Relaxed structures from a DFT study of CH2OH adsorbed on Si-terminated C49-TiSi2(021) (axes a < c < b)

They can include metastable forms and reference structures, such as a clean host or a free molecule. Learned potentials proposed many of the starting structures, and made any amorphous part.

A slab (CH3OSi60Ti30), relaxed in rev-vdW-DF2 with the first 50 atoms held:
95
Lattice="11.7086 0 0 -1.6479 11.592 0 0 0 25" pbc="T T F"
Si 1.822 2.099 6
Si 10.859 4.418 6
Si 8.188 6.736 6
Si 5.517 9.055 6
Si 2.845 11.373 6
Si 8.806 2.053 6.371
Si 6.135 4.371 6.371
Si 3.464 6.689 6.371
Si 0.793 9.008 6.371
Si 9.83 11.326 6.371
Ti 7.108 0.096 7.026
Ti 4.437 2.414 7.026
Ti 1.766 4.732 7.026
Ti -0.906 7.051 7.026
Ti 8.132 9.369 7.026
Ti 11.299 2.226 7.299
Ti 8.627 4.544 7.299
Ti 5.956 6.863 7.299
Ti 3.285 9.181 7.299
Ti 0.614 11.499 7.299
Si 9.6 0.269 7.954
Si 6.929 2.587 7.954
Si 4.258 4.906 7.954
Si 1.586 7.224 7.954
Si -1.085 9.543 7.954
Si 4.876 0.222 8.325
Si 2.205 2.541 8.325
Si -0.466 4.859 8.325
Si 8.571 7.177 8.325
Si 5.9 9.496 8.325
Si 0.732 0.844 9.162
Si 9.77 3.162 9.162
Si 7.098 5.481 9.162
Si 4.427 7.799 9.162
Si 1.756 10.117 9.162
Si 7.717 0.797 9.533
Si 5.045 3.115 9.533
Si 2.374 5.434 9.533
Si -0.297 7.752 9.533
Si 8.74 10.07 9.533
Ti 3.347 1.158 10.188
Ti 0.676 3.477 10.188
Ti 9.713 5.795 10.188
Ti 7.042 8.114 10.188
Ti 4.371 10.432 10.188
Ti 10.209 0.97 10.46
Ti 7.538 3.289 10.46
Ti 4.866 5.607 10.46
Ti 2.195 7.926 10.46
Ti -0.476 10.244 10.46
Si 5.843 1.337 11.135
Si 3.17 3.655 11.136
Si 0.5 5.977 11.138
Si 6.87 10.61 11.138
Si 9.547 8.305 11.16
Si 1.145 1.318 11.508
Si 10.185 3.624 11.496
Si 7.474 5.912 11.476
Si 4.832 8.277 11.491
Si 2.165 10.596 11.506
Si 8.71 1.92 12.316
Si 6.022 4.24 12.33
Si 3.349 6.575 12.311
Si 0.694 8.9 12.329
Si 9.738 11.211 12.327
Si 3.924 1.825 12.809
Si 1.252 4.145 12.819
Si 4.948 11.103 12.808
Si 10.281 6.462 12.854
Si 7.621 8.776 12.858
Ti 11.248 2.175 13.316
Ti 8.586 4.435 13.289
Ti 5.847 6.803 13.279
Ti 3.256 9.124 13.299
Ti 0.565 11.448 13.334
Ti 6.462 2.051 13.617
Ti 3.789 4.366 13.615
Ti 1.115 6.689 13.615
Ti 7.486 11.308 13.623
Ti 10.196 9.025 13.701
Si 8.258 6.857 14.236
Si 4.791 0.129 14.368
Si 2.123 2.444 14.367
Si -0.55 4.747 14.371
Si 5.774 9.402 14.357
Si 8.893 2.136 14.63
Si 6.249 4.508 14.643
Si 3.542 6.787 14.625
Si 0.992 9.134 14.629
Si 9.917 11.475 14.634
O 9.961 8.323 15.8
H -0.958 7.746 15.909
C 8.75 7.52 15.972
H 7.979 8.204 16.356
H 8.928 6.728 16.714

A slab (CH3OSi60Ti30), relaxed in rev-vdW-DF2 with the first 50 atoms held:
95
Lattice="11.7086 0 0 -1.6479 11.592 0 0 0 25" pbc="T T F"
Si 1.822 2.099 6
Si 10.859 4.418 6
Si 8.188 6.736 6
Si 5.517 9.055 6
Si 2.845 11.373 6
Si 8.806 2.053 6.371
Si 6.135 4.371 6.371
Si 3.464 6.689 6.371
Si 0.793 9.008 6.371
Si 9.83 11.326 6.371
Ti 7.108 0.096 7.026
Ti 4.437 2.414 7.026
Ti 1.766 4.732 7.026
Ti -0.906 7.051 7.026
Ti 8.132 9.369 7.026
Ti 11.299 2.226 7.299
Ti 8.627 4.544 7.299
Ti 5.956 6.863 7.299
Ti 3.285 9.181 7.299
Ti 0.614 11.499 7.299
Si 9.6 0.269 7.954
Si 6.929 2.587 7.954
Si 4.258 4.906 7.954
Si 1.586 7.224 7.954
Si -1.085 9.543 7.954
Si 4.876 0.222 8.325
Si 2.205 2.541 8.325
Si -0.466 4.859 8.325
Si 8.571 7.177 8.325
Si 5.9 9.496 8.325
Si 0.732 0.844 9.162
Si 9.77 3.162 9.162
Si 7.098 5.481 9.162
Si 4.427 7.799 9.162
Si 1.756 10.117 9.162
Si 7.717 0.797 9.533
Si 5.045 3.115 9.533
Si 2.374 5.434 9.533
Si -0.297 7.752 9.533
Si 8.74 10.07 9.533
Ti 3.347 1.158 10.188
Ti 0.676 3.477 10.188
Ti 9.713 5.795 10.188
Ti 7.042 8.114 10.188
Ti 4.371 10.432 10.188
Ti 10.209 0.97 10.46
Ti 7.538 3.289 10.46
Ti 4.866 5.607 10.46
Ti 2.195 7.926 10.46
Ti -0.476 10.244 10.46
Si 5.841 1.336 11.136
Si 3.171 3.658 11.138
Si 9.541 8.292 11.138
Si 6.866 10.611 11.135
Si 0.51 5.986 11.159
Si 1.148 1.306 11.497
Si 10.145 3.594 11.477
Si 7.503 5.958 11.491
Si 4.836 8.277 11.506
Si 2.169 10.591 11.508
Si 8.693 1.921 12.33
Si 6.021 4.256 12.311
Si 3.364 6.581 12.329
Si 0.7 8.892 12.327
Si 9.733 11.194 12.316
Si 3.923 1.826 12.818
Si 7.619 8.785 12.809
Si 4.947 11.098 12.809
Si 1.244 4.144 12.854
Si 10.293 6.458 12.857
Ti 11.257 2.117 13.29
Ti 8.519 4.484 13.279
Ti 5.928 6.805 13.299
Ti 3.236 9.13 13.334
Ti 0.563 11.449 13.317
Ti 6.46 2.047 13.615
Ti 3.787 4.37 13.614
Ti 10.158 8.991 13.624
Ti 7.484 11.324 13.617
Ti 1.158 6.706 13.701
Si 10.932 4.541 14.236
Si 4.794 0.125 14.367
Si 2.122 2.429 14.373
Si 8.445 7.084 14.357
Si 5.813 9.403 14.368
Si 8.918 2.188 14.642
Si 6.214 4.468 14.625
Si 3.663 6.814 14.629
Si 0.88 9.157 14.635
Si 9.916 11.411 14.63
O 0.924 6.008 15.802
H 1.714 5.431 15.907
C -0.287 5.204 15.972
H 10.65 5.887 16.357
H -0.107 4.412 16.715

A slab (CH3OSi60Ti30), relaxed in rev-vdW-DF2 with the first 50 atoms held:
95
Lattice="11.7086 0 0 -1.6479 11.592 0 0 0 25" pbc="T T F"
Si 1.822 2.099 6
Si 10.859 4.418 6
Si 8.188 6.736 6
Si 5.517 9.055 6
Si 2.845 11.373 6
Si 8.806 2.053 6.371
Si 6.135 4.371 6.371
Si 3.464 6.689 6.371
Si 0.793 9.008 6.371
Si 9.83 11.326 6.371
Ti 7.108 0.096 7.026
Ti 4.437 2.414 7.026
Ti 1.766 4.732 7.026
Ti -0.906 7.051 7.026
Ti 8.132 9.369 7.026
Ti 11.299 2.226 7.299
Ti 8.627 4.544 7.299
Ti 5.956 6.863 7.299
Ti 3.285 9.181 7.299
Ti 0.614 11.499 7.299
Si 9.6 0.269 7.954
Si 6.929 2.587 7.954
Si 4.258 4.906 7.954
Si 1.586 7.224 7.954
Si -1.085 9.543 7.954
Si 4.876 0.222 8.325
Si 2.205 2.541 8.325
Si -0.466 4.859 8.325
Si 8.571 7.177 8.325
Si 5.9 9.496 8.325
Si 0.732 0.844 9.162
Si 9.77 3.162 9.162
Si 7.098 5.481 9.162
Si 4.427 7.799 9.162
Si 1.756 10.117 9.162
Si 7.717 0.797 9.533
Si 5.045 3.115 9.533
Si 2.374 5.434 9.533
Si -0.297 7.752 9.533
Si 8.74 10.07 9.533
Ti 3.347 1.158 10.188
Ti 0.676 3.477 10.188
Ti 9.713 5.795 10.188
Ti 7.042 8.114 10.188
Ti 4.371 10.432 10.188
Ti 10.209 0.97 10.46
Ti 7.538 3.289 10.46
Ti 4.866 5.607 10.46
Ti 2.195 7.926 10.46
Ti -0.476 10.244 10.46
Si 5.847 1.336 11.138
Si 3.172 3.653 11.136
Si 0.501 5.973 11.135
Si 9.537 8.294 11.139
Si 6.878 10.62 11.159
Si 1.144 1.32 11.508
Si 10.185 3.635 11.506
Si 7.515 5.948 11.491
Si 4.802 8.232 11.477
Si 2.154 10.594 11.496
Si 8.714 1.94 12.329
Si 6.038 4.242 12.311
Si 3.35 6.558 12.33
Si 0.675 8.893 12.316
Si 9.729 11.219 12.327
Si 3.927 1.823 12.818
Si 1.254 4.142 12.809
Si 10.296 6.461 12.808
Si 7.616 8.781 12.858
Si 4.952 11.088 12.854
Ti 11.255 2.171 13.334
Ti 8.575 4.508 13.299
Ti 5.912 6.746 13.279
Ti 3.183 9.125 13.289
Ti 0.571 11.442 13.317
Ti 6.465 2.046 13.614
Ti 3.789 4.366 13.615
Ti 1.121 6.686 13.617
Ti 10.143 9.004 13.624
Ti 7.5 11.365 13.7
Si 5.626 9.141 14.237
Si 4.777 0.125 14.372
Si 2.121 2.447 14.367
Si -0.546 4.761 14.368
Si 8.497 7.039 14.357
Si 8.902 2.267 14.63
Si 6.22 4.462 14.625
Si 3.583 6.821 14.642
Si 0.864 9.105 14.63
Si 9.965 11.434 14.634
O 6.837 11.034 15.8
H 7.803 0.141 15.91
C 6.213 9.721 15.973
H 6.998 9.054 16.358
H 5.403 9.788 16.715

A slab (CH3OSi60Ti30), relaxed in rev-vdW-DF2 with the first 50 atoms held:
95
Lattice="11.7086 0 0 -1.6479 11.592 0 0 0 25" pbc="T T F"
Si 1.822 2.099 6
Si 10.859 4.418 6
Si 8.188 6.736 6
Si 5.517 9.055 6
Si 2.845 11.373 6
Si 8.806 2.053 6.371
Si 6.135 4.371 6.371
Si 3.464 6.689 6.371
Si 0.793 9.008 6.371
Si 9.83 11.326 6.371
Ti 7.108 0.096 7.026
Ti 4.437 2.414 7.026
Ti 1.766 4.732 7.026
Ti -0.906 7.051 7.026
Ti 8.132 9.369 7.026
Ti 11.299 2.226 7.299
Ti 8.627 4.544 7.299
Ti 5.956 6.863 7.299
Ti 3.285 9.181 7.299
Ti 0.614 11.499 7.299
Si 9.6 0.269 7.954
Si 6.929 2.587 7.954
Si 4.258 4.906 7.954
Si 1.586 7.224 7.954
Si -1.085 9.543 7.954
Si 4.876 0.222 8.325
Si 2.205 2.541 8.325
Si -0.466 4.859 8.325
Si 8.571 7.177 8.325
Si 5.9 9.496 8.325
Si 0.732 0.844 9.162
Si 9.77 3.162 9.162
Si 7.098 5.481 9.162
Si 4.427 7.799 9.162
Si 1.756 10.117 9.162
Si 7.717 0.797 9.533
Si 5.045 3.115 9.533
Si 2.374 5.434 9.533
Si -0.297 7.752 9.533
Si 8.74 10.07 9.533
Ti 3.347 1.158 10.188
Ti 0.676 3.477 10.188
Ti 9.713 5.795 10.188
Ti 7.042 8.114 10.188
Ti 4.371 10.432 10.188
Ti 10.209 0.97 10.46
Ti 7.538 3.289 10.46
Ti 4.866 5.607 10.46
Ti 2.195 7.926 10.46
Ti -0.476 10.244 10.46
Si 5.841 1.345 11.131
Si 3.171 3.653 11.135
Si 0.501 5.972 11.134
Si 9.547 8.291 11.127
Si 6.872 10.618 11.13
Si 1.144 1.321 11.514
Si 10.184 3.635 11.513
Si 7.507 5.946 11.504
Si 4.808 8.24 11.485
Si 2.161 10.592 11.509
Si 8.71 1.939 12.323
Si 6.037 4.252 12.321
Si 3.357 6.566 12.331
Si 0.689 8.896 12.321
Si 9.733 11.216 12.324
Si 3.917 1.821 12.813
Si 1.251 4.138 12.805
Si 10.294 6.451 12.81
Si 7.64 8.772 12.8
Si 4.938 11.115 12.821
Ti 11.247 2.165 13.34
Ti 8.576 4.484 13.329
Ti 5.911 6.79 13.323
Ti 3.215 9.124 13.325
Ti 0.557 11.44 13.335
Ti 6.455 2.046 13.615
Ti 3.785 4.363 13.614
Ti 1.115 6.679 13.614
Ti 10.151 8.996 13.609
Ti 7.49 11.325 13.612
Si 5.73 9.289 14.233
Si 4.771 0.129 14.371
Si 2.115 2.446 14.369
Si -0.546 4.754 14.368
Si 8.49 7.055 14.352
Si 8.881 2.167 14.635
Si 6.212 4.467 14.637
Si 3.549 6.788 14.649
Si 0.872 9.095 14.637
Si 9.923 11.408 14.639
H 7.09 11.073 15.629
C 6.48 10.121 15.828
H 7.887 8.785 16.157
H 5.63 10.526 16.402
O 7.213 9.277 16.679
